Relaxed crystal structures

Pb4O7 (Fd-3m), relaxed in r2SCAN:
{"group": "Fd-3m", "origin": 2, "cell": {"a": 10.89}, "sites": [["Pb", "16c", 0, 0, 0], ["Pb", "16d", 0.5, 0.5, 0.5], ["O", "48f", 0.3419, 0.125, 0.125], ["O", "8b", 0.375, 0.375, 0.375]]}

RaPbO3 (Pm-3m), relaxed in r2SCAN:
{"group": "Pm-3m", "cell": {"a": 4.34}, "sites": [["Ra", "1b", 0.5, 0.5, 0.5], ["Pb", "1a", 0, 0, 0], ["O", "3d", 0.5, 0, 0]]}

RaPbO3 (I4/mcm), relaxed in r2SCAN:
{"group": "I4/mcm", "cell": {"a": 6.119, "c": 8.74}, "sites": [["Ra", "4b", 0, 0.5, 0.25], ["Pb", "4c", 0, 0, 0], ["O", "4a", 0, 0, 0.25], ["O", "8h", 0.2218, 0.7218, 0]]}

PbO2 (Fm-3m), relaxed in r2SCAN:
{"group": "Fm-3m", "cell": {"a": 5.327}, "sites": [["Pb", "4a", 0, 0, 0], ["O", "8c", 0.25, 0.25, 0.25]]}

PbHgO3 (P63/mmc), relaxed in r2SCAN:
{"group": "P6_3/mmc", "cell": {"a": 6.428, "c": 6.105}, "sites": [["Pb", "2a", 0, 0, 0], ["Hg", "2c", "1/3", "2/3", 0.25], ["O", "6h", 0.142, 0.284, 0.25]]}
